Relaxed crystal structures

BaCaMgP2 (Cmc21), relaxed in LAK:
{"group": "Cmc2_1", "cell": {"a": 4.361, "b": 17.401, "c": 7.052}, "sites": [["Ba", "4a", 0, 0.1992, 0], ["Ca", "4a", 0, 0.0269, 0.2995], ["Mg", "4a", 0, 0.4095, 0.1351], ["P", "4a", 0, 0.1598, 0.5436], ["P", "4a", 0, 0.4472, 0.5043]]}

Ba8Ca8Mg7SiP16 (Pm), relaxed in LAK:
{"group": "Pm", "cell": {"a": 7.176, "b": 8.682, "c": 17.2, "beta": 89.57}, "sites": [["Ba", "1a", -0.0041, 0, 0.1976], ["Ba", "1b", 0, 0.5, 0.1992], ["Ba", "1a", 0.5094, 0, 0.7977], ["Ba", "1b", 0.5082, 0.5, 0.7977], ["Ba", "2c", 0.0129, 0.2516, 0.6943], ["Ba", "2c", 0.494, 0.2437, 0.3], ["Ca", "1a", 0.3102, 0, 0.0258], ["Ca", "1b", 0.3103, 0.5, 0.027], ["Ca", "1a", 0.8106, 0, 0.9703], ["Ca", "1b", 0.811, 0.5, 0.97], ["Ca", "2c", 0.3176, 0.2352, 0.5175], ["Ca", "2c", 0.8056, 0.2551, 0.472], ["Si", "1a", 0.1092, 0, 0.4043], ["Mg", "1b", 0.1472, 0.5, 0.4106], ["Mg", "1a", 0.65, 0, 0.5877], ["Mg", "1b", 0.6387, 0.5, 0.5876], ["Mg", "2c", 0.1479, 0.2503, 0.9069], ["Mg", "2c", 0.6446, 0.2512, 0.0888], ["P", "1a", 0.5545, 0, 0.1572], ["P", "1b", 0.5538, 0.5, 0.1596], ["P", "1a", 0.059, 0, 0.8367], ["P", "1b", 0.0574, 0.5, 0.8362], ["P", "2c", 0.559, 0.2486, 0.656], ["P", "2c", 0.0489, 0.2389, 0.3436], ["P", "1a", 0.5528, 0, 0.4464], ["P", "1b", 0.51, 0.5, 0.4438], ["P", "1a", 0.0265, 0, 0.5379], ["P", "1b", 0.0146, 0.5, 0.551], ["P", "2c", 0.5142, 0.2506, 0.945], ["P", "2c", 0.0127, 0.2505, 0.0516]]}

Ba20Ca20Mg18Al3P39 (Cm), relaxed in LAK:
{"group": "Cm", "cell": {"a": 17.395, "b": 21.83, "c": 14.125, "beta": 89.72}, "sites": [["Ba", "2a", 0.1992, 0, 0], ["Ba", "4b", 0.1998, 0.2009, 0.0009], ["Ba", "4b", 0.1998, 0.4004, 0.0027], ["Ba", "2a", 0.2094, 0, 0.4849], ["Ba", "4b", 0.2025, 0.1998, 0.4927], ["Ba", "4b", 0.2008, 0.3997, 0.4919], ["Ba", "2a", 0.8024, 0, 0.2486], ["Ba", "4b", 0.8036, 0.2012, 0.2457], ["Ba", "4b", 0.8001, 0.3985, 0.2362], ["Ba", "2a", 0.8023, 0, 0.7458], ["Ba", "4b", 0.8022, 0.1997, 0.7489], ["Ba", "4b", 0.8021, 0.4002, 0.7535], ["Ca", "2a", 0.0258, 0, 0.1461], ["Ca", "4b", 0.0266, 0.199, 0.1457], ["Ca", "4b", 0.0275, 0.4019, 0.1492], ["Ca", "2a", 0.0323, 0, 0.6437], ["Ca", "4b", 0.0288, 0.1996, 0.644], ["Ca", "4b", 0.0274, 0.4001, 0.6443], ["Ca", "2a", 0.9764, 0, 0.3955], ["Ca", "4b", 0.976, 0.2, 0.3948], ["Ca", "4b", 0.9708, 0.3976, 0.3984], ["Ca", "2a", 0.9739, 0, 0.8962], ["Ca", "4b", 0.9747, 0.1977, 0.8957], ["Ca", "4b", 0.9757, 0.402, 0.8955], ["Mg", "2a", 0.4049, 0, 0.0616], ["Mg", "4b", 0.4098, 0.1996, 0.0589], ["Mg", "4b", 0.4095, 0.4003, 0.0641], ["Mg", "2a", 0.4114, 0, 0.5625], ["Mg", "4b", 0.4126, 0.2012, 0.5655], ["Mg", "4b", 0.412, 0.4007, 0.5636], ["Mg", "2a", 0.5914, 0, 0.3143], ["Mg", "4b", 0.5922, 0.1992, 0.3113], ["Mg", "4b", 0.5919, 0.4001, 0.3116], ["Mg", "2a", 0.5898, 0, 0.8166], ["Al", "4b", 0.5875, 0.2002, 0.818], ["Mg", "4b", 0.5905, 0.4003, 0.8163], ["P", "2a", 0.1581, 0, 0.2636], ["P", "4b", 0.1595, 0.2005, 0.2661], ["P", "4b", 0.1653, 0.3991, 0.2661], ["P", "2a", 0.1613, 0, 0.7707], ["P", "4b", 0.1553, 0.2059, 0.7741], ["P", "4b", 0.1557, 0.3943, 0.7741], ["P", "2a", 0.8405, 0, 0.0174], ["P", "4b", 0.8413, 0.1995, 0.016], ["P", "4b", 0.8383, 0.3978, 0.0052], ["P", "2a", 0.8418, 0, 0.5192], ["P", "4b", 0.8434, 0.1997, 0.5215], ["P", "4b", 0.8422, 0.3974, 0.5301], ["Al", "2a", 0.437, 0, 0.2581], ["P", "4b", 0.4494, 0.2019, 0.244], ["P", "4b", 0.4478, 0.4001, 0.2487], ["P", "2a", 0.449, 0, 0.7491], ["P", "4b", 0.4556, 0.201, 0.7522], ["P", "4b", 0.4482, 0.4008, 0.7482], ["P", "2a", 0.5537, 0, -0.0008], ["P", "4b", 0.5551, 0.2001, -0.0094], ["P", "4b", 0.5532, 0.4002, -0.0013], ["P", "2a", 0.5571, 0, 0.5024], ["P", "4b", 0.5552, 0.2008, 0.498], ["P", "4b", 0.5564, 0.4002, 0.498]]}

Ba20Ca20Mg19Si3P38 (Cm), relaxed in LAK:
{"group": "Cm", "cell": {"a": 17.413, "b": 21.834, "c": 14.13, "beta": 89.81}, "sites": [["Ba", "2a", 0.1992, 0, 0], ["Ba", "4b", 0.1995, 0.2003, 0.0019], ["Ba", "4b", 0.2012, 0.4, 0.0077], ["Ba", "2a", 0.2024, 0, 0.4995], ["Ba", "4b", 0.2036, 0.2, 0.4952], ["Ba", "4b", 0.2018, 0.4002, 0.4911], ["Ba", "2a", 0.8052, 0, 0.2495], ["Ba", "4b", 0.803, 0.2003, 0.2467], ["Ba", "4b", 0.8026, 0.4006, 0.2435], ["Ba", "2a", 0.804, 0, 0.7514], ["Ba", "4b", 0.8043, 0.199, 0.7521], ["Ba", "4b", 0.8015, 0.3985, 0.7536], ["Ca", "2a", 0.0288, 0, 0.1503], ["Ca", "4b", 0.028, 0.2, 0.1515], ["Ca", "4b", 0.026, 0.3964, 0.1498], ["Ca", "2a", 0.0296, 0, 0.6486], ["Ca", "4b", 0.03, 0.2, 0.6477], ["Ca", "4b", 0.0271, 0.3996, 0.6446], ["Ca", "2a", 0.9763, 0, 0.3991], ["Ca", "4b", 0.9739, 0.1993, 0.3994], ["Ca", "4b", 0.9741, 0.3995, 0.3971], ["Ca", "2a", 0.9757, 0, 0.8997], ["Ca", "4b", 0.9752, 0.1992, 0.8997], ["Ca", "4b", 0.9748, 0.3955, 0.898], ["Mg", "2a", 0.409, 0, 0.0597], ["Mg", "4b", 0.4079, 0.2013, 0.0671], ["Mg", "4b", 0.411, 0.4001, 0.0661], ["Mg", "2a", 0.4138, 0, 0.5624], ["Mg", "4b", 0.4119, 0.2009, 0.566], ["Mg", "4b", 0.4117, 0.4004, 0.568], ["Mg", "2a", 0.5921, 0, 0.3107], ["Mg", "4b", 0.5916, 0.2005, 0.3141], ["Mg", "4b", 0.5929, 0.3998, 0.3165], ["Si", "2a", 0.5831, 0, 0.8231], ["Mg", "4b", 0.5897, 0.2001, 0.8194], ["Mg", "4b", 0.5925, 0.3996, 0.8173], ["P", "2a", 0.1609, 0, 0.2721], ["P", "4b", 0.1628, 0.1994, 0.2697], ["P", "4b", 0.1626, 0.4007, 0.2662], ["P", "2a", 0.1624, 0, 0.7712], ["P", "4b", 0.1622, 0.2022, 0.7717], ["P", "4b", 0.1495, 0.4117, 0.7809], ["P", "2a", 0.8414, 0, 0.0199], ["P", "4b", 0.8395, 0.1985, 0.0146], ["P", "4b", 0.8406, 0.4003, 0.0129], ["P", "2a", 0.8421, 0, 0.523], ["P", "4b", 0.8414, 0.1989, 0.526], ["P", "4b", 0.8445, 0.401, 0.5287], ["P", "2a", 0.4508, 0, 0.2425], ["Si", "4b", 0.4435, 0.2006, 0.2554], ["P", "4b", 0.449, 0.4011, 0.2514], ["P", "2a", 0.4599, 0, 0.7572], ["P", "4b", 0.4487, 0.2008, 0.7512], ["P", "4b", 0.4493, 0.4003, 0.7521], ["P", "2a", 0.5561, 0, 0.9865], ["P", "4b", 0.554, 0.2005, 0.001], ["P", "4b", 0.5544, 0.4001, 0.0011], ["P", "2a", 0.5554, 0, 0.4983], ["P", "4b", 0.5571, 0.1997, 0.5033], ["P", "4b", 0.5556, 0.4, 0.5023]]}

Ba20Ca20Mg19Si3P38 (Cm), no spin, relaxed in LAK:
{"group": "Cm", "cell": {"a": 17.448, "b": 21.842, "c": 14.089, "beta": 89.85}, "sites": [["Ba", "2a", 0.1992, 0, 0], ["Ba", "4b", 0.1999, 0.2007, 0.0013], ["Ba", "4b", 0.2023, 0.3995, 0.0075], ["Ba", "2a", 0.2003, 0, 0.5007], ["Ba", "4b", 0.1992, 0.1995, 0.5008], ["Ba", "4b", 0.2008, 0.4017, 0.4933], ["Ba", "2a", 0.8046, 0, 0.2522], ["Ba", "4b", 0.8033, 0.2004, 0.2562], ["Ba", "4b", 0.8015, 0.3996, 0.2495], ["Ba", "2a", 0.8036, 0, 0.7488], ["Ba", "4b", 0.8032, 0.199, 0.7469], ["Ba", "4b", 0.8002, 0.3977, 0.7497], ["Ca", "2a", 0.0291, 0, 0.15], ["Ca", "4b", 0.0277, 0.1991, 0.1498], ["Ca", "4b", 0.0254, 0.3974, 0.1471], ["Ca", "2a", 0.0276, 0, 0.6486], ["Ca", "4b", 0.0245, 0.2, 0.6467], ["Ca", "4b", 0.0255, 0.3997, 0.6444], ["Ca", "2a", 0.9747, 0, 0.4007], ["Ca", "4b", 0.9751, 0.1996, 0.4003], ["Ca", "4b", 0.9747, 0.3989, 0.397], ["Ca", "2a", 0.9747, 0, 0.9], ["Ca", "4b", 0.9736, 0.1987, 0.8994], ["Ca", "4b", 0.9736, 0.3959, 0.8982], ["Mg", "2a", 0.4082, 0, 0.0625], ["Mg", "4b", 0.4095, 0.2014, 0.0672], ["Mg", "4b", 0.4111, 0.4004, 0.0683], ["Mg", "2a", 0.4117, 0, 0.5581], ["Mg", "4b", 0.4086, 0.2005, 0.5645], ["Mg", "4b", 0.4089, 0.3999, 0.5657], ["Mg", "2a", 0.5911, 0, 0.3105], ["Mg", "4b", 0.5928, 0.2003, 0.3153], ["Mg", "4b", 0.5925, 0.4003, 0.3173], ["Si", "2a", 0.5816, 0, 0.8236], ["Mg", "4b", 0.5881, 0.2001, 0.8189], ["Mg", "4b", 0.5915, 0.3996, 0.8167], ["P", "2a", 0.1629, 0, 0.2702], ["P", "4b", 0.1611, 0.1996, 0.2689], ["P", "4b", 0.1603, 0.4005, 0.2637], ["P", "2a", 0.1626, 0, 0.7708], ["P", "4b", 0.1598, 0.2022, 0.7712], ["P", "4b", 0.1476, 0.4121, 0.7814], ["P", "2a", 0.8411, 0, 0.0221], ["P", "4b", 0.8412, 0.1992, 0.022], ["P", "4b", 0.8415, 0.3995, 0.0192], ["P", "2a", 0.841, 0, 0.5217], ["Si", "4b", 0.8354, 0.1998, 0.5187], ["P", "4b", 0.8431, 0.4017, 0.5232], ["P", "2a", 0.4498, 0, 0.2437], ["P", "4b", 0.4489, 0.1998, 0.2504], ["P", "4b", 0.4497, 0.4007, 0.2514], ["P", "2a", 0.4578, 0, 0.7577], ["P", "4b", 0.4478, 0.1994, 0.7522], ["P", "4b", 0.4484, 0.4009, 0.7535], ["P", "2a", 0.5553, 0, 0.9881], ["P", "4b", 0.5536, 0.2004, 0.0018], ["P", "4b", 0.5546, 0.4001, 0.0017], ["P", "2a", 0.5526, 0, 0.4971], ["P", "4b", 0.5546, 0.1985, 0.5008], ["P", "4b", 0.5549, 0.401, 0.5022]]}

Ba24Ca24Mg23Si3P46 (Cm), relaxed in LAK:
{"group": "Cm", "cell": {"a": 17.414, "b": 13.1, "c": 28.255, "beta": 89.98}, "sites": [["Ba", "2a", 0.1992, 0, 0], ["Ba", "4b", 0.1986, 0.3339, 0.9983], ["Ba", "2a", 0.1975, 0, 0.2559], ["Ba", "4b", 0.1995, 0.3327, 0.2585], ["Ba", "2a", 0.1981, 0, 0.5029], ["Ba", "4b", 0.1978, 0.3334, 0.5015], ["Ba", "2a", 0.1985, 0, 0.7479], ["Ba", "4b", 0.1984, 0.3334, 0.7467], ["Ba", "2a", 0.7991, 0, 0.1281], ["Ba", "4b", 0.7996, 0.3299, 0.1296], ["Ba", "2a", 0.8024, 0, 0.3813], ["Ba", "4b", 0.8026, 0.3343, 0.3803], ["Ba", "2a", 0.8, 0, 0.6232], ["Ba", "4b", 0.8019, 0.334, 0.6243], ["Ba", "2a", 0.7962, 0, 0.8707], ["Ba", "4b", 0.7984, 0.3337, 0.872], ["Ca", "2a", 0.0267, 0, 0.0759], ["Ca", "4b", 0.0236, 0.3334, 0.0745], ["Ca", "2a", 0.0253, 0, 0.327], ["Ca", "4b", 0.0242, 0.3295, 0.3262], ["Ca", "2a", 0.025, 0, 0.5747], ["Ca", "4b", 0.0271, 0.3342, 0.5752], ["Ca", "2a", 0.0255, 0, 0.8244], ["Ca", "4b", 0.0272, 0.3327, 0.8249], ["Ca", "2a", 0.9699, 0, 0.2027], ["Ca", "4b", 0.9728, 0.3261, 0.2017], ["Ca", "2a", 0.9759, 0, 0.451], ["Ca", "4b", 0.9752, 0.3346, 0.4513], ["Ca", "2a", 0.9729, 0, 0.6994], ["Ca", "4b", 0.973, 0.3354, 0.7006], ["Ca", "2a", 0.9692, 0, 0.9502], ["Ca", "4b", 0.9706, 0.3324, 0.95], ["Mg", "2a", 0.4098, 0, 0.0327], ["Mg", "4b", 0.4086, 0.335, 0.0362], ["Mg", "2a", 0.4062, 0, 0.2832], ["Mg", "4b", 0.4072, 0.3344, 0.2861], ["Mg", "2a", 0.4101, 0, 0.5325], ["Mg", "4b", 0.409, 0.3323, 0.5327], ["Mg", "2a", 0.4103, 0, 0.7834], ["Mg", "4b", 0.4089, 0.3329, 0.783], ["Si", "2a", 0.5803, 0, 0.1645], ["Mg", "4b", 0.5865, 0.3354, 0.1626], ["Mg", "2a", 0.5938, 0, 0.4083], ["Mg", "4b", 0.5923, 0.3329, 0.4088], ["Mg", "2a", 0.5922, 0, 0.6585], ["Mg", "4b", 0.5904, 0.3329, 0.6577], ["Mg", "2a", 0.5876, 0, 0.9085], ["Mg", "4b", 0.5883, 0.3343, 0.91], ["P", "2a", 0.1605, 0, 0.1385], ["P", "4b", 0.1461, 0.3517, 0.1433], ["P", "2a", 0.1608, 0, 0.3847], ["P", "4b", 0.1618, 0.3317, 0.381], ["P", "2a", 0.1593, 0, 0.6345], ["P", "4b", 0.1617, 0.3311, 0.6338], ["P", "2a", 0.1576, 0, 0.8883], ["P", "4b", 0.1578, 0.332, 0.8896], ["P", "2a", 0.8384, 0, 0.0152], ["P", "4b", 0.8406, 0.3334, 0.0177], ["P", "2a", 0.8379, 0, 0.2625], ["P", "4b", 0.8393, 0.3327, 0.2601], ["P", "2a", 0.8414, 0, 0.5089], ["P", "4b", 0.8385, 0.3333, 0.5087], ["P", "2a", 0.8412, 0, 0.7608], ["P", "4b", 0.8384, 0.3332, 0.7617], ["P", "2a", 0.4555, 0, 0.1315], ["P", "4b", 0.4454, 0.3342, 0.1285], ["P", "2a", 0.4499, 0, 0.372], ["P", "4b", 0.4474, 0.3334, 0.3764], ["P", "2a", 0.4462, 0, 0.6262], ["P", "4b", 0.4466, 0.3335, 0.6253], ["P", "2a", 0.4436, 0, 0.8793], ["P", "4b", 0.4446, 0.334, 0.878], ["P", "2a", 0.5517, 0, 0.0032], ["P", "4b", 0.5518, 0.3335, 0.004], ["P", "2a", 0.5541, 0, 0.2456], ["P", "4b", 0.5515, 0.3348, 0.2527], ["Si", "2a", 0.5573, 0, 0.5016], ["P", "4b", 0.5532, 0.3346, 0.5001], ["Si", "2a", 0.5575, 0, 0.7539], ["P", "4b", 0.5523, 0.3353, 0.7513]]}

Ba24Ca24Mg23Si3P46 (Cm), no spin, relaxed in LAK:
{"group": "Cm", "cell": {"a": 17.442, "b": 13.103, "c": 28.19, "beta": 89.94}, "sites": [["Ba", "2a", 0.1992, 0, 0], ["Ba", "4b", 0.1991, 0.3339, 0.9963], ["Ba", "2a", 0.1975, 0, 0.2559], ["Ba", "4b", 0.1995, 0.3319, 0.2571], ["Ba", "2a", 0.1983, 0, 0.5004], ["Ba", "4b", 0.1981, 0.3323, 0.4996], ["Ba", "2a", 0.1988, 0, 0.7453], ["Ba", "4b", 0.1986, 0.3325, 0.7456], ["Ba", "2a", 0.7999, 0, 0.1269], ["Ba", "4b", 0.8002, 0.3301, 0.1289], ["Ba", "2a", 0.8033, 0, 0.3795], ["Ba", "4b", 0.802, 0.333, 0.3782], ["Ba", "2a", 0.8021, 0, 0.6228], ["Ba", "4b", 0.8006, 0.3324, 0.6221], ["Ba", "2a", 0.7996, 0, 0.8707], ["Ba", "4b", 0.7986, 0.334, 0.8707], ["Ca", "2a", 0.0264, 0, 0.0741], ["Ca", "4b", 0.0242, 0.333, 0.0727], ["Ca", "2a", 0.0259, 0, 0.3256], ["Ca", "4b", 0.0244, 0.3287, 0.3246], ["Ca", "2a", 0.027, 0, 0.5735], ["Ca", "4b", 0.0255, 0.3333, 0.5731], ["Ca", "2a", 0.0276, 0, 0.8231], ["Ca", "4b", 0.0256, 0.333, 0.8227], ["Ca", "2a", 0.9706, 0, 0.2009], ["Ca", "4b", 0.9738, 0.3262, 0.1996], ["Ca", "2a", 0.9789, 0, 0.4485], ["Ca", "4b", 0.9752, 0.3326, 0.4484], ["Ca", "2a", 0.9772, 0, 0.6968], ["Ca", "4b", 0.9728, 0.3326, 0.6974], ["Ca", "2a", 0.9715, 0, 0.9487], ["Ca", "4b", 0.9706, 0.3322, 0.9483], ["Mg", "2a", 0.4102, 0, 0.0314], ["Mg", "4b", 0.4086, 0.3347, 0.0341], ["Mg", "2a", 0.4059, 0, 0.2813], ["Mg", "4b", 0.4073, 0.3345, 0.284], ["Mg", "2a", 0.4088, 0, 0.5311], ["Mg", "4b", 0.4095, 0.3335, 0.5312], ["Mg", "2a", 0.4092, 0, 0.7815], ["Mg", "4b", 0.4095, 0.3341, 0.7815], ["Si", "2a", 0.5814, 0, 0.1622], ["Mg", "4b", 0.5871, 0.3358, 0.1604], ["Mg", "2a", 0.5918, 0, 0.4056], ["Mg", "4b", 0.5935, 0.3335, 0.4068], ["Mg", "2a", 0.5902, 0, 0.6558], ["Mg", "4b", 0.592, 0.3331, 0.6556], ["Mg", "2a", 0.5882, 0, 0.9071], ["Mg", "4b", 0.589, 0.3334, 0.908], ["P", "2a", 0.1608, 0, 0.1351], ["P", "4b", 0.1471, 0.3517, 0.1408], ["Si", "2a", 0.1658, 0, 0.3819], ["P", "4b", 0.1602, 0.3355, 0.3816], ["Si", "2a", 0.1648, 0, 0.6327], ["P", "4b", 0.1595, 0.3359, 0.6331], ["P", "2a", 0.1581, 0, 0.8874], ["P", "4b", 0.1581, 0.3334, 0.8857], ["P", "2a", 0.8388, 0, 0.0123], ["P", "4b", 0.8407, 0.3337, 0.0152], ["P", "2a", 0.8374, 0, 0.2597], ["P", "4b", 0.84, 0.3324, 0.257], ["P", "2a", 0.84, 0, 0.5071], ["P", "4b", 0.8412, 0.3328, 0.5071], ["P", "2a", 0.8402, 0, 0.7589], ["P", "4b", 0.8409, 0.3327, 0.7602], ["P", "2a", 0.4565, 0, 0.129], ["P", "4b", 0.4459, 0.3341, 0.126], ["P", "2a", 0.4507, 0, 0.3703], ["P", "4b", 0.4465, 0.3327, 0.3744], ["P", "2a", 0.4475, 0, 0.6239], ["P", "4b", 0.4462, 0.3327, 0.6243], ["P", "2a", 0.445, 0, 0.876], ["P", "4b", 0.4454, 0.3337, 0.8763], ["P", "2a", 0.552, 0, 0.0006], ["P", "4b", 0.5523, 0.3325, 0.0017], ["P", "2a", 0.555, 0, 0.2434], ["P", "4b", 0.5514, 0.3341, 0.2501], ["P", "2a", 0.5529, 0, 0.4979], ["P", "4b", 0.5521, 0.3308, 0.4991], ["P", "2a", 0.5526, 0, 0.7499], ["P", "4b", 0.5522, 0.3318, 0.7508]]}
